Relaxed crystal structures

Na2IBr (R-3m), relaxed in r2SCAN+rVV10:
{"group": "R-3m", "cell": {"a": 4.354, "c": 21.291}, "sites": [["Br", "3a", 0, 0, 0], ["I", "3b", 0, 0, 0.5], ["Na", "6c", 0, 0, 0.2563]]}

RbNaBr2 (R-3m), relaxed in r2SCAN+rVV10:
{"group": "R-3m", "cell": {"a": 4.45, "c": 22.584}, "sites": [["Na", "3a", 0, 0, 0], ["Rb", "3b", 0, 0, 0.5], ["Br", "6c", 0, 0, 0.2628]]}

NaI (P63/mmc), relaxed in r2SCAN+rVV10:
{"group": "P6_3/mmc", "cell": {"a": 4.464, "c": 7.591}, "sites": [["Na", "2a", 0, 0, 0], ["I", "2c", "1/3", "2/3", 0.25]]}

NaI (R-3m), relaxed in r2SCAN+rVV10:
{"group": "R-3m", "cell": {"a": 4.482, "c": 33.875}, "sites": [["Na", "3b", 0, 0, 0.5], ["Na", "6c", 0, 0, 0.3881], ["I", "3a", 0, 0, 0], ["I", "6c", 0, 0, 0.2225]]}

Na4I3Br (Pm-3m), relaxed in r2SCAN+rVV10:
{"group": "Pm-3m", "cell": {"a": 6.291}, "sites": [["Br", "1a", 0, 0, 0], ["I", "3c", 0, 0.5, 0.5], ["Na", "1b", 0.5, 0.5, 0.5], ["Na", "3d", 0.5, 0, 0]]}

RbNaI2 (R-3m), relaxed in r2SCAN+rVV10:
{"group": "R-3m", "cell": {"a": 4.786, "c": 24.252}, "sites": [["Na", "3a", 0, 0, 0], ["Rb", "3b", 0, 0, 0.5], ["I", "6c", 0, 0, 0.2618]]}
